Relaxed structures: Mg(OH)2 on PdSe2

In the stack, the two sheets are strained by up to about 3% to share a cell.

The stack (H30Mg15O30Pd8Se16), relaxed in r2SCAN+rVV10:
99
Lattice="11.2689 0 0 0.2158 11.4709 0 0 0 21.8446" pbc="T T F"
Se 0.662 2.199 6.958
Se 6.274 2.208 6.973
Se 2.329 5.082 6.962
Se 7.953 5.089 6.956
Se 6.391 7.945 6.976
Se 0.763 7.951 6.976
Se 2.436 10.818 6.976
Se 8.054 10.816 6.957
Pd 8.5 2.883 7.749
Pd 0.004 0.012 7.767
Pd 5.635 0.011 7.777
Pd 2.873 2.878 7.777
Pd 5.749 5.747 7.775
Pd 0.118 5.751 7.754
Pd 2.984 8.612 7.778
Pd 8.615 8.619 7.768
Se 9.047 0.674 8.527
Se 10.731 3.546 8.498
Se 9.172 6.407 8.533
Se 10.847 9.282 8.55
Se 3.417 0.667 8.57
Se 5.105 3.543 8.553
Se 3.53 6.395 8.556
Se 5.214 9.276 8.555
H 7.623 2.977 10.85
H 0.206 6.799 10.849
H 7.042 11.389 10.849
H 9.841 0.661 10.885
H 1.586 1.447 10.855
H 4.633 2.231 10.866
H 10.678 3.717 10.899
H 2.387 4.51 10.851
H 5.442 5.286 10.855
H 8.42 6.022 10.883
H 3.172 7.583 10.869
H 6.232 8.333 10.864
H 9.212 9.085 10.856
H 1.009 9.854 10.86
H 3.982 10.647 10.868
O 9.841 0.686 11.844
O 1.581 1.448 11.817
O 4.598 2.202 11.825
O 7.621 2.975 11.812
O 2.389 4.502 11.813
O 5.409 5.267 11.815
O 8.423 6.033 11.844
O 0.181 6.797 11.81
O 3.205 7.569 11.829
O 6.23 8.32 11.825
O 9.242 9.095 11.817
O 0.999 9.861 11.821
O 4.015 10.614 11.827
O 7.033 11.386 11.811
O 10.633 3.747 11.857
Mg 0.315 0.155 12.846
Mg 6.348 1.684 12.843
Mg 1.925 6.274 12.845
Mg 4.951 7.038 12.845
Mg 10.994 8.566 12.84
Mg 5.765 10.093 12.84
Mg 3.32 0.922 12.855
Mg 9.356 2.454 12.863
Mg 1.106 3.218 12.859
Mg 4.126 3.982 12.85
Mg 7.151 4.745 12.852
Mg 10.162 5.514 12.862
Mg 7.96 7.803 12.858
Mg 2.731 9.334 12.861
Mg 8.771 10.863 12.854
O 5.071 0.409 13.873
O 8.083 1.173 13.878
O 11.11 1.936 13.886
O 2.856 2.705 13.877
O 5.876 3.469 13.871
O 8.891 4.23 13.889
O 0.65 5.006 13.881
O 3.668 5.762 13.872
O 6.685 6.527 13.883
O 9.71 7.297 13.877
O 1.457 8.056 13.876
O 4.48 8.822 13.877
O 7.499 9.587 13.877
O 10.517 10.347 13.874
O 2.266 11.116 13.88
H 5.078 0.432 14.832
H 8.09 1.199 14.837
H 11.119 1.962 14.846
H 2.864 2.729 14.837
H 5.886 3.493 14.831
H 8.897 4.256 14.849
H 0.66 5.027 14.84
H 3.674 5.788 14.831
H 6.688 6.55 14.842
H 9.717 7.323 14.836
H 1.459 8.079 14.836
H 4.486 8.847 14.837
H 7.501 9.613 14.837
H 10.523 10.373 14.834
H 2.271 11.142 14.839
